Relaxed structures: In0.625Ga0.375As/In0.4375Al0.5Ga0.0625As0.75P0.25 on InP(001)

Each layer is strained to the substrate's lattice, and an alloy is one quasirandom cell.

A superlattice of the two layers (Al10As42Ga9In29P6), relaxed in r2SCAN:
96
Lattice="8.3226 0 0 0 8.3226 0 0 0 34.9763" pbc="T T T"
In 8.322 8.256 0.734
Ga 4.168 4.184 0.791
In 8.312 4.223 0.809
In 4.155 8.295 0.768
As 2.191 4.192 2.234
As 6.128 4.17 2.234
As 2.067 8.294 2.327
As 6.249 8.31 2.307
In 2.114 2.113 3.823
In 6.211 2.106 3.809
In 6.199 6.214 3.833
In 2.125 6.209 3.884
As 8.308 2.187 5.341
As 4.181 2.074 5.441
As 8.298 6.134 5.36
As 4.19 6.246 5.479
Ga 4.201 0.007 6.806
In 8.277 0.004 6.791
Ga 4.192 4.152 6.791
Ga 8.278 4.156 6.785
As 2.184 0.001 8.15
As 2.075 4.157 8.052
As 6.232 4.155 8.22
As 6.132 0.001 8.321
In 2.117 2.11 9.645
Ga 6.198 2.108 9.64
In 2.116 6.21 9.642
Ga 6.198 6.21 9.64
As 8.219 2.061 11.013
As 8.22 6.257 11.019
As 4.26 2.175 11.144
As 4.258 6.146 11.148
In 8.295 4.155 12.545
In 4.207 0.003 12.621
In 8.273 0.003 12.608
Ga 4.211 4.158 12.576
As 2.181 4.145 13.957
As 6.159 4.155 14.035
As 2.074 0.013 14.126
As 6.246 0.005 14.234
In 2.108 2.141 15.645
In 2.102 6.182 15.591
In 6.223 2.156 15.689
In 6.228 6.166 15.67
As 0.01 2.21 17.212
As 0.026 6.113 17.172
As 4.14 6.13 17.205
As 4.159 2.185 17.266
In 8.305 8.308 18.594
Ga 0.041 4.179 18.67
Al 4.124 4.187 18.668
In 4.187 8.293 18.657
P 2.092 4.176 19.937
As 6.234 4.263 20.013
As 2.064 8.317 20.124
As 6.269 8.219 20.217
In 2.102 2.178 21.511
In 2.063 6.153 21.547
In 6.225 2.138 21.566
Al 6.28 6.18 21.57
P 8.232 6.114 22.93
As 4.263 6.224 23.006
As 4.139 2.087 23.141
As 0.024 2.191 23.058
Al 0.017 4.237 24.369
Al 4.141 4.197 24.399
In 0.006 8.24 24.363
Al 4.142 8.278 24.408
P 2.074 4.287 25.61
As 6.248 4.173 25.709
P 2.171 8.208 25.736
As 6.149 8.321 25.854
In 2.096 2.126 27.03
Al 2.101 6.204 27.02
Al 6.232 2.142 27.111
Al 6.227 6.19 27.114
As 4.139 6.114 28.407
As 0.025 6.157 28.378
As 4.251 2.198 28.534
As 8.24 2.175 28.5
Ga 0.024 4.207 29.882
Al 4.134 4.205 29.934
In 4.194 8.272 29.88
In 8.293 8.288 29.907
P 2.067 4.187 31.161
As 6.255 4.296 31.267
As 2.095 8.322 31.381
As 6.23 8.203 31.496
In 2.097 2.199 32.749
In 6.23 2.153 32.79
In 2.054 6.147 32.797
Al 6.281 6.178 32.861
P 8.241 6.202 34.199
As 0.017 2.109 34.287
As 4.245 6.118 34.265
As 4.148 2.199 34.354
